Relaxed structures: P63/mmc AuSn(0001) on F-43m ZnS(110)

5 cells of AuSn(0001) on 4 of ZnS(110), with [1-100] along [1-10]; the film is strained by +1.2% and −0.9% in the plane and +0.2% along its normal. The learned potential PET-MAD placed the film on the substrate, for up to three pairs of terminations. DFT then relaxed up to 6 Å on each side of the interface, with the rest of the substrate held and the rest of the film rigid, and the same atoms of each slab alone.

The interface (25 Au, 40 S, 25 Sn and 40 Zn atoms), relaxed in r2SCAN+rVV10:
130
Lattice="-7.595 0 0 -3.7975 -10.7409 0 0 0 44.8" pbc="T T F"
S -7.597 -6.62 6.657
S -3.799 -6.62 6.657
S -7.597 -1.25 6.657
S -3.799 -1.25 6.657
Zn -9.497 -7.673 7.222
Zn -5.699 -7.673 7.222
Zn -5.699 -2.303 7.222
Zn -1.902 -2.303 7.222
Zn -7.593 -5.375 8.597
Zn -3.796 -5.375 8.597
Zn -7.593 -0.004 8.597
Zn -3.796 -0.004 8.597
S -9.493 -9.398 8.699
S -5.695 -9.398 8.699
S -5.695 -4.027 8.699
S -1.898 -4.027 8.699
Zn -9.493 -8.045 10.605
Zn -5.695 -8.045 10.605
S -7.594 -6.694 10.556
S -3.796 -6.694 10.556
Zn -5.695 -2.675 10.605
Zn -1.898 -2.675 10.605
S -7.594 -1.323 10.556
S -3.796 -1.323 10.556
S -9.494 -9.398 12.476
S -5.696 -9.398 12.476
Zn -7.595 -5.37 12.476
Zn -3.798 -5.37 12.476
S -5.696 -4.028 12.476
S -1.899 -4.028 12.476
Zn -3.798 0 12.476
Zn 0 0 12.476
Zn -9.494 -8.056 14.374
Zn -5.696 -8.056 14.374
S -7.595 -6.713 14.374
S -3.798 -6.713 14.374
Zn -5.696 -2.685 14.374
Zn -1.899 -2.685 14.374
S -7.595 -1.343 14.374
S -3.798 -1.343 14.374
S -9.494 -9.398 16.273
S -5.696 -9.398 16.273
Zn -7.595 -5.37 16.273
Zn -3.798 -5.37 16.273
S -5.696 -4.028 16.273
S -1.899 -4.028 16.273
Zn -3.798 0 16.273
Zn 0 0 16.273
Zn -9.494 -8.056 18.172
Zn -5.696 -8.056 18.172
S -7.595 -6.713 18.172
S -3.798 -6.713 18.172
Zn -5.696 -2.685 18.172
Zn -1.899 -2.685 18.172
S -7.595 -1.343 18.172
S -3.798 -1.343 18.172
S -5.694 -9.422 20.044
S -9.501 -9.412 20.062
Zn -7.599 -5.368 20.077
Zn -3.779 -5.351 20.055
S -5.696 -4.021 20.065
S -1.888 -4.001 20.092
Zn -7.596 -0.011 20.087
Zn -3.805 -0.008 20.076
Zn -5.657 -8.08 21.918
S -7.582 -6.793 21.911
S -3.769 -6.724 21.943
Zn -5.752 -2.621 21.922
Zn -9.492 -8.137 22.007
Zn -1.901 -2.619 21.983
S -3.812 -1.314 22.003
S -7.625 -1.262 22.054
Zn -3.793 -5.163 23.599
S -1.743 -4.093 23.82
S -5.758 -3.999 23.784
Zn -7.534 -10.623 23.86
S -9.498 -9.412 23.94
S -5.599 -9.204 23.93
Zn -7.503 -5.594 23.894
Zn -7.611 -0.111 24.17
Au -6.338 -2.271 25.441
Au -8.844 -7.426 25.455
Au -6.049 -7.308 25.554
Au -2.326 -0.885 25.73
Au -2.621 -4.988 25.961
Sn -3.656 -7.378 26.935
Sn -3.924 -2.792 26.856
Sn -7.566 -9.549 27.131
Sn -7.412 -5.445 27.107
Sn -7.536 -0.808 27.241
Au -10.03 -9.476 28.381
Au -6.239 -3.13 28.369
Au -6.092 -7.528 28.482
Au -2.329 -5.401 28.582
Au -2.445 -1.032 28.558
Sn -4.873 -5.265 29.81
Sn -4.87 -9.579 29.948
Sn -8.62 -7.513 29.896
Sn -8.66 -3.147 29.888
Sn -4.918 -0.97 29.866
Au -9.973 -9.593 31.3
Au -6.176 -7.445 31.3
Au -2.378 -5.297 31.3
Au -6.176 -3.149 31.3
Au -2.378 -1 31.3
Sn -7.461 -9.594 32.7
Sn -3.663 -7.445 32.7
Sn -7.461 -5.297 32.7
Sn -3.664 -3.149 32.7
Sn -7.461 -1.001 32.7
Au -9.973 -9.592 34.105
Au -6.175 -7.444 34.105
Au -2.377 -5.296 34.105
Au -6.175 -3.148 34.105
Au -2.377 -1 34.105
Sn -4.89 -9.59 35.536
Sn -8.687 -7.442 35.536
Sn -4.89 -5.293 35.536
Sn -8.687 -3.145 35.536
Sn -4.89 -0.997 35.536
Au -9.982 -9.587 36.98
Au -6.184 -7.439 36.98
Au -2.386 -5.291 36.98
Au -6.184 -3.143 36.98
Au -2.386 -0.994 36.98
Sn -7.471 -9.588 38.165
Sn -3.674 -7.44 38.165
Sn -7.471 -5.292 38.165
Sn -3.674 -3.143 38.165
Sn -7.471 -0.995 38.165

The strained slab of P63/mmc AuSn(0001) alone (25 Au and 25 Sn atoms), relaxed in r2SCAN+rVV10:
50
Lattice="-7.595 0 0 -3.7975 -10.7409 0 0 0 25.92" pbc="T T F"
Au -8.485 -6.92 6.676
Au -6.71 -3.165 7.002
Au -5.739 -7.208 7.138
Au -2.533 -0.629 7.095
Au -1.716 -4.157 7.161
Sn -3.992 -2.859 7.711
Sn -7.746 -9.27 7.862
Sn -3.248 -7.418 7.931
Sn -7.619 -0.958 8.227
Sn -7.247 -5.355 8.622
Au -10.024 -9.629 9.435
Au -2.421 -5.422 9.624
Au -5.922 -3.082 9.743
Au -6.365 -7.831 9.794
Au -2.401 -1.371 9.752
Sn -4.798 -9.707 11.032
Sn -4.828 -5.359 11.038
Sn -4.865 -0.885 11.038
Sn -8.788 -7.482 11.114
Sn -8.57 -3.247 11.077
Au -9.966 -9.572 12.488
Au -6.168 -7.424 12.488
Au -2.371 -5.276 12.488
Au -6.169 -3.128 12.488
Au -2.371 -0.98 12.488
Sn -7.454 -9.573 13.887
Sn -3.656 -7.425 13.887
Sn -7.454 -5.277 13.887
Sn -3.656 -3.128 13.887
Sn -7.454 -0.98 13.887
Au -9.966 -9.572 15.292
Au -6.168 -7.423 15.292
Au -2.37 -5.275 15.292
Au -6.168 -3.127 15.292
Au -2.37 -0.979 15.292
Sn -4.883 -9.569 16.723
Sn -8.68 -7.421 16.723
Sn -4.883 -5.273 16.723
Sn -8.68 -3.124 16.723
Sn -4.883 -0.976 16.723
Au -9.975 -9.566 18.167
Au -6.177 -7.418 18.167
Au -2.379 -5.27 18.167
Au -6.177 -3.122 18.167
Au -2.38 -0.974 18.167
Sn -7.464 -9.567 19.352
Sn -3.667 -7.419 19.352
Sn -7.464 -5.271 19.352
Sn -3.667 -3.123 19.352
Sn -7.464 -0.975 19.352

The interface (25 Au, 40 S, 25 Sn and 40 Zn atoms), relaxed in r2SCAN+rVV10:
130
Lattice="-7.595 0 0 -3.7975 -10.7409 0 0 0 46.08" pbc="T T F"
S -7.597 -6.62 7.131
S -3.799 -6.62 7.131
S -7.597 -1.25 7.131
S -3.799 -1.25 7.131
Zn -9.497 -7.673 7.696
Zn -5.699 -7.673 7.696
Zn -5.699 -2.303 7.696
Zn -1.902 -2.303 7.696
Zn -7.593 -5.375 9.071
Zn -3.796 -5.375 9.071
Zn -7.593 -0.004 9.071
Zn -3.796 -0.004 9.071
S -9.493 -9.398 9.172
S -5.695 -9.398 9.172
S -5.695 -4.027 9.172
S -1.898 -4.027 9.172
S -7.594 -6.694 11.029
S -3.796 -6.694 11.029
S -7.594 -1.323 11.029
S -3.796 -1.323 11.029
Zn -9.493 -8.045 11.079
Zn -5.695 -8.045 11.079
Zn -5.695 -2.675 11.079
Zn -1.898 -2.675 11.079
S -9.494 -9.398 12.949
S -5.696 -9.398 12.949
Zn -7.595 -5.37 12.949
Zn -3.798 -5.37 12.949
S -5.696 -4.028 12.949
S -1.899 -4.028 12.949
Zn -3.798 0 12.949
Zn 0 0 12.949
Zn -9.494 -8.056 14.848
Zn -5.696 -8.056 14.848
S -7.595 -6.713 14.848
S -3.798 -6.713 14.848
Zn -5.696 -2.685 14.848
Zn -1.899 -2.685 14.848
S -7.595 -1.343 14.848
S -3.798 -1.343 14.848
S -9.494 -9.398 16.747
S -5.696 -9.398 16.747
Zn -7.595 -5.37 16.747
Zn -3.798 -5.37 16.747
S -5.696 -4.028 16.747
S -1.899 -4.028 16.747
Zn -3.798 0 16.747
Zn 0 0 16.747
Zn -9.494 -8.056 18.645
Zn -5.696 -8.056 18.645
S -7.595 -6.713 18.645
S -3.798 -6.713 18.645
Zn -5.696 -2.685 18.645
Zn -1.899 -2.685 18.645
S -7.595 -1.343 18.645
S -3.798 -1.343 18.645
S -9.479 -9.42 20.548
S -5.704 -9.439 20.494
Zn -7.6 -5.342 20.543
Zn -3.792 -5.335 20.51
Zn -7.589 -0.006 20.541
S -5.693 -4.001 20.558
S -1.9 -4.001 20.559
Zn -3.796 -0.044 20.594
Zn -5.72 -8.041 22.318
S -3.799 -6.745 22.331
Zn -9.479 -8.04 22.426
S -7.597 -6.695 22.435
S -7.604 -1.356 22.44
Zn -1.903 -2.688 22.486
Zn -5.672 -2.642 22.455
S -3.765 -1.318 22.578
Zn -3.937 -10.65 24.231
S -9.52 -9.467 24.279
S -5.729 -9.179 24.274
Zn -3.851 -5.516 24.288
S -1.923 -4.193 24.309
S -5.692 -4.019 24.316
Zn -7.504 -5.51 24.431
Zn -7.496 -10.676 24.511
Sn -4.823 -7.15 26.184
Sn -5.226 -2.732 26.55
Sn -1.078 -0.654 26.58
Sn -9.048 -8.863 26.756
Au -7.395 -6.7 26.776
Sn -9.154 -4.668 26.83
Au -3.753 -0.442 27.158
Au -3.943 -9.099 27.823
Au -4.021 -4.804 27.833
Au -7.608 -2.727 27.886
Sn -6.5 -9.035 28.998
Sn -6.454 -4.923 29.182
Sn -2.663 -2.514 29.204
Sn -6.473 -0.481 29.205
Sn -2.786 -6.927 29.316
Au -7.832 -6.961 30.378
Au -3.988 -0.394 30.403
Au -4.093 -9.116 30.614
Au -4.042 -4.74 30.618
Au -7.819 -2.668 30.618
Sn -9.143 -9.108 31.955
Sn -5.346 -6.959 31.955
Sn -9.143 -4.811 31.955
Sn -5.346 -2.663 31.955
Sn -1.548 -0.515 31.955
Au -4.06 -9.107 33.355
Au -7.858 -6.959 33.355
Au -4.06 -4.811 33.355
Au -7.858 -2.663 33.355
Au -4.06 -0.514 33.355
Sn -6.569 -9.104 34.794
Sn -2.772 -6.956 34.794
Sn -6.569 -4.808 34.794
Sn -2.772 -2.659 34.794
Sn -6.569 -0.511 34.794
Au -4.063 -9.101 36.151
Au -7.861 -6.953 36.151
Au -4.063 -4.805 36.151
Au -7.861 -2.657 36.151
Au -4.063 -0.509 36.151
Sn -9.151 -9.108 37.789
Sn -5.354 -6.96 37.789
Sn -9.151 -4.812 37.789
Sn -5.354 -2.663 37.789
Sn -1.556 -0.515 37.789
Au -4.066 -9.11 38.957
Au -7.864 -6.962 38.957
Au -4.066 -4.814 38.957
Au -7.864 -2.665 38.957
Au -4.066 -0.517 38.957

The strained slab of P63/mmc AuSn(0001) alone (25 Au and 25 Sn atoms), relaxed in r2SCAN+rVV10:
50
Lattice="-7.595 0 0 -3.7975 -10.7409 0 0 0 25.6" pbc="T T F"
Sn -9.116 -9.016 6.526
Sn -5.319 -6.869 6.526
Sn -9.118 -4.72 6.526
Sn -5.32 -2.57 6.527
Sn -1.523 -0.423 6.525
Au -4.045 -9.015 7.788
Au -7.844 -6.865 7.789
Au -4.048 -4.718 7.788
Au -7.846 -2.57 7.788
Au -4.046 -0.421 7.789
Sn -6.552 -9.007 9.2
Sn -2.756 -6.859 9.2
Sn -6.553 -4.71 9.201
Sn -2.756 -2.563 9.201
Sn -6.553 -0.415 9.2
Au -4.052 -9.02 10.641
Au -7.85 -6.872 10.642
Au -4.052 -4.724 10.641
Au -7.85 -2.575 10.641
Au -4.053 -0.427 10.641
Sn -9.13 -9.043 12.032
Sn -5.332 -6.895 12.032
Sn -9.13 -4.747 12.032
Sn -5.332 -2.599 12.032
Sn -1.535 -0.451 12.032
Au -4.047 -9.043 13.432
Au -7.844 -6.895 13.432
Au -4.047 -4.747 13.432
Au -7.844 -2.598 13.432
Au -4.047 -0.45 13.432
Sn -6.556 -9.04 14.871
Sn -2.758 -6.892 14.871
Sn -6.556 -4.743 14.871
Sn -2.758 -2.595 14.871
Sn -6.556 -0.447 14.871
Au -4.05 -9.037 16.227
Au -7.847 -6.889 16.227
Au -4.05 -4.741 16.227
Au -7.847 -2.593 16.227
Au -4.05 -0.445 16.227
Sn -9.138 -9.044 17.866
Sn -5.34 -6.896 17.866
Sn -9.138 -4.747 17.866
Sn -5.34 -2.599 17.866
Sn -1.543 -0.451 17.866
Au -4.053 -9.046 19.034
Au -7.85 -6.898 19.034
Au -4.053 -4.75 19.034
Au -7.85 -2.601 19.034
Au -4.053 -0.453 19.034
